Relaxed structures from a DFT study of CH3CC adsorbed on Mo(321)

They can include metastable forms and reference structures, such as a clean host or a free molecule. Learned potentials proposed many of the starting structures, and made any amorphous part.

A slab (C3H3Mo66), relaxed in rev-vdW-DF2 with the first 30 atoms held:
72
Lattice="9.9571 0 0 -1.9914 11.1768 0 0 0 25" pbc="T T F"
Mo 0 0 6
Mo 7.966 1.863 6
Mo 5.974 3.726 6
Mo 3.983 5.588 6
Mo 1.991 7.451 6
Mo 0 9.314 6
Mo 2.987 0.532 6.841
Mo 0.996 2.395 6.841
Mo 8.961 4.258 6.841
Mo 6.97 6.121 6.841
Mo 4.978 7.983 6.841
Mo 2.987 9.846 6.841
Mo 5.974 1.065 7.683
Mo 3.983 2.927 7.683
Mo 1.991 4.79 7.683
Mo 0 6.653 7.683
Mo 7.966 8.516 7.683
Mo 5.974 10.379 7.683
Mo 8.961 1.597 8.525
Mo 6.97 3.46 8.525
Mo 4.978 5.322 8.525
Mo 2.987 7.185 8.525
Mo 0.996 9.048 8.525
Mo -0.996 10.911 8.525
Mo 3.983 0.266 9.366
Mo 1.991 2.129 9.366
Mo 0 3.992 9.366
Mo 7.966 5.854 9.366
Mo 5.974 7.717 9.366
Mo 3.983 9.58 9.366
Mo 6.982 0.793 10.192
Mo 4.996 2.65 10.226
Mo 3.005 4.519 10.214
Mo 1.019 6.378 10.216
Mo -0.969 8.242 10.208
Mo 6.984 10.112 10.227
Mo 0.039 1.298 11.069
Mo 7.994 3.168 11.066
Mo 6.008 5.032 11.065
Mo 4.024 6.894 11.074
Mo 2.039 8.757 11.073
Mo 0.042 10.635 11.074
Mo 3.033 1.859 11.897
Mo 1.031 3.684 11.915
Mo -0.956 5.572 11.903
Mo 7.011 7.41 11.897
Mo 5.013 9.301 11.913
Mo 3.018 11.165 11.908
Mo 7.961 0.565 12.772
Mo 5.978 2.393 12.77
Mo 3.998 4.264 12.783
Mo 2.009 6.1 12.769
Mo 0.047 7.964 12.774
Mo 8.038 9.779 12.758
Mo 8.92 3.021 13.482
Mo 6.932 4.82 13.493
Mo 4.95 6.645 13.497
Mo 3.004 8.538 13.499
Mo 0.99 10.404 13.481
Mo 0.904 1.03 13.574
Mo 3.921 1.57 14.225
Mo 1.949 3.414 14.227
Mo -0.016 5.311 14.229
Mo 7.929 7.139 14.237
Mo 6.044 9.069 14.228
Mo 3.912 10.919 14.28
C 7.285 11.036 14.402
C 6.013 11.133 15.032
H 8.188 1.781 16.194
C 7.734 0.775 16.273
H 6.647 0.931 16.456
H 8.138 0.264 17.162

A slab (C3H3Mo66), relaxed in rev-vdW-DF2 with the first 30 atoms held:
72
Lattice="9.9571 0 0 -1.9914 11.1768 0 0 0 25" pbc="T T F"
Mo 0 0 6
Mo 7.966 1.863 6
Mo 5.974 3.726 6
Mo 3.983 5.588 6
Mo 1.991 7.451 6
Mo 0 9.314 6
Mo 2.987 0.532 6.841
Mo 0.996 2.395 6.841
Mo 8.961 4.258 6.841
Mo 6.97 6.121 6.841
Mo 4.978 7.983 6.841
Mo 2.987 9.846 6.841
Mo 5.974 1.065 7.683
Mo 3.983 2.927 7.683
Mo 1.991 4.79 7.683
Mo 0 6.653 7.683
Mo 7.966 8.516 7.683
Mo 5.974 10.379 7.683
Mo 8.961 1.597 8.525
Mo 6.97 3.46 8.525
Mo 4.978 5.322 8.525
Mo 2.987 7.185 8.525
Mo 0.996 9.048 8.525
Mo -0.996 10.911 8.525
Mo 3.983 0.266 9.366
Mo 1.991 2.129 9.366
Mo 0 3.992 9.366
Mo 7.966 5.854 9.366
Mo 5.974 7.717 9.366
Mo 3.983 9.58 9.366
Mo 6.992 0.786 10.207
Mo 4.993 2.663 10.232
Mo 2.997 4.513 10.19
Mo 1.018 6.378 10.227
Mo -0.974 8.246 10.211
Mo 6.99 10.1 10.215
Mo 0.043 1.301 11.064
Mo 8.01 3.176 11.066
Mo 6.012 5.028 11.076
Mo 4.022 6.89 11.086
Mo 2.035 8.758 11.064
Mo 0.039 10.616 11.074
Mo 3.028 1.842 11.909
Mo 1.029 3.708 11.906
Mo -0.952 5.579 11.889
Mo 7.007 7.414 11.925
Mo 5.017 9.297 11.903
Mo 3.018 11.146 11.916
Mo 8.014 0.516 12.772
Mo 6.061 2.342 12.765
Mo 3.948 4.277 12.775
Mo 1.997 6.133 12.77
Mo 0.027 7.998 12.788
Mo 7.988 9.835 12.763
Mo 1.004 1.067 13.499
Mo 8.966 2.936 13.464
Mo 2.965 8.529 13.488
Mo 0.937 10.379 13.495
Mo 6.904 4.766 13.556
Mo 4.959 6.701 13.551
Mo 4.024 1.665 14.244
Mo 1.886 3.445 14.236
Mo -0.073 5.318 14.21
Mo 7.957 7.183 14.23
Mo 5.973 9.055 14.229
Mo 3.947 10.863 14.221
C 5.231 3.466 14.391
C 5.025 4.823 14.771
C 4.501 5.201 16.142
H 4.265 6.276 16.23
H 3.568 4.641 16.36
H 5.246 4.948 16.914

A slab (C3H3Mo66), relaxed in rev-vdW-DF2 with the first 30 atoms held:
72
Lattice="9.9571 0 0 -1.9914 11.1768 0 0 0 25" pbc="T T F"
Mo 0 0 6
Mo 7.966 1.863 6
Mo 5.974 3.726 6
Mo 3.983 5.588 6
Mo 1.991 7.451 6
Mo 0 9.314 6
Mo 2.987 0.532 6.841
Mo 0.996 2.395 6.841
Mo 8.961 4.258 6.841
Mo 6.97 6.121 6.841
Mo 4.978 7.983 6.841
Mo 2.987 9.846 6.841
Mo 5.974 1.065 7.683
Mo 3.983 2.927 7.683
Mo 1.991 4.79 7.683
Mo 0 6.653 7.683
Mo 7.966 8.516 7.683
Mo 5.974 10.379 7.683
Mo 8.961 1.597 8.525
Mo 6.97 3.46 8.525
Mo 4.978 5.322 8.525
Mo 2.987 7.185 8.525
Mo 0.996 9.048 8.525
Mo -0.996 10.911 8.525
Mo 3.983 0.266 9.366
Mo 1.991 2.129 9.366
Mo 0 3.992 9.366
Mo 7.966 5.854 9.366
Mo 5.974 7.717 9.366
Mo 3.983 9.58 9.366
Mo 6.993 0.793 10.223
Mo 4.998 2.646 10.21
Mo 3.01 4.515 10.213
Mo 1.017 6.371 10.226
Mo -0.973 8.242 10.208
Mo 6.991 10.109 10.212
Mo 7.993 3.171 11.032
Mo 0.035 1.312 11.088
Mo 6.017 5.027 11.074
Mo 4.021 6.896 11.066
Mo 2.027 8.748 11.068
Mo 0.035 10.628 11.069
Mo 3.027 1.847 11.915
Mo 1.032 3.708 11.91
Mo -0.974 5.57 11.917
Mo 7.011 7.435 11.897
Mo 5.012 9.285 11.896
Mo 3.023 11.143 11.902
Mo 4.072 4.262 12.748
Mo 7.981 0.506 12.754
Mo 6.022 2.377 12.767
Mo 2.017 6.087 12.8
Mo 0.025 7.981 12.767
Mo 7.984 9.847 12.761
Mo 8.935 2.945 13.514
Mo 6.977 4.827 13.471
Mo 4.944 6.684 13.49
Mo 2.941 8.508 13.492
Mo 0.983 10.402 13.478
Mo 0.986 1.061 13.568
Mo 4.002 1.574 14.226
Mo 2.008 3.405 14.215
Mo 7.947 7.22 14.245
Mo 5.948 9.012 14.206
Mo 3.954 10.872 14.211
Mo -0.068 5.453 14.346
C 0.298 2.277 15.31
C 0.113 3.662 15.252
H 0.347 0.349 16.33
C 0.104 1.404 16.533
H 9.01 1.45 16.862
H 0.746 1.753 17.358

A slab (C3H3Mo66), relaxed in rev-vdW-DF2 with the first 30 atoms held:
72
Lattice="9.9571 0 0 -1.9914 11.1768 0 0 0 25" pbc="T T F"
Mo 0 0 6
Mo 7.966 1.863 6
Mo 5.974 3.726 6
Mo 3.983 5.588 6
Mo 1.991 7.451 6
Mo 0 9.314 6
Mo 2.987 0.532 6.841
Mo 0.996 2.395 6.841
Mo 8.961 4.258 6.841
Mo 6.97 6.121 6.841
Mo 4.978 7.983 6.841
Mo 2.987 9.846 6.841
Mo 5.974 1.065 7.683
Mo 3.983 2.927 7.683
Mo 1.991 4.79 7.683
Mo 0 6.653 7.683
Mo 7.966 8.516 7.683
Mo 5.974 10.379 7.683
Mo 8.961 1.597 8.525
Mo 6.97 3.46 8.525
Mo 4.978 5.322 8.525
Mo 2.987 7.185 8.525
Mo 0.996 9.048 8.525
Mo -0.996 10.911 8.525
Mo 3.983 0.266 9.366
Mo 1.991 2.129 9.366
Mo 0 3.992 9.366
Mo 7.966 5.854 9.366
Mo 5.974 7.717 9.366
Mo 3.983 9.58 9.366
Mo 6.992 0.79 10.211
Mo 5.005 2.655 10.214
Mo 3.012 4.517 10.22
Mo 1.012 6.372 10.21
Mo -0.975 8.242 10.211
Mo 6.989 10.093 10.221
Mo 4.006 6.898 11.031
Mo 0.038 1.295 11.066
Mo 8.007 3.174 11.069
Mo 6.016 5.034 11.089
Mo 2.031 8.756 11.076
Mo 0.035 10.625 11.066
Mo 3.023 1.835 11.899
Mo 1.034 3.696 11.906
Mo -0.951 5.58 11.928
Mo 7.005 7.431 11.918
Mo 5.003 9.287 11.913
Mo 3.029 11.16 11.898
Mo 4.007 4.243 12.749
Mo 7.997 0.524 12.764
Mo 6.002 2.38 12.768
Mo 2.035 6.107 12.756
Mo 0.079 7.994 12.752
Mo 7.985 9.799 12.792
Mo 0.957 1.061 13.489
Mo 8.96 2.936 13.488
Mo 4.949 6.673 13.519
Mo 2.966 8.567 13.489
Mo 0.961 10.408 13.493
Mo 6.979 4.717 13.585
Mo 3.945 1.568 14.216
Mo 1.987 3.42 14.206
Mo 0.015 5.334 14.224
Mo 3.974 10.916 14.228
Mo 7.987 7.195 14.259
Mo 5.922 9.089 14.287
C 6.373 5.999 15.031
C 6.024 7.26 15.518
C 5.578 7.577 16.931
H 5.352 8.649 17.066
H 4.667 7.011 17.183
H 6.369 7.31 17.651
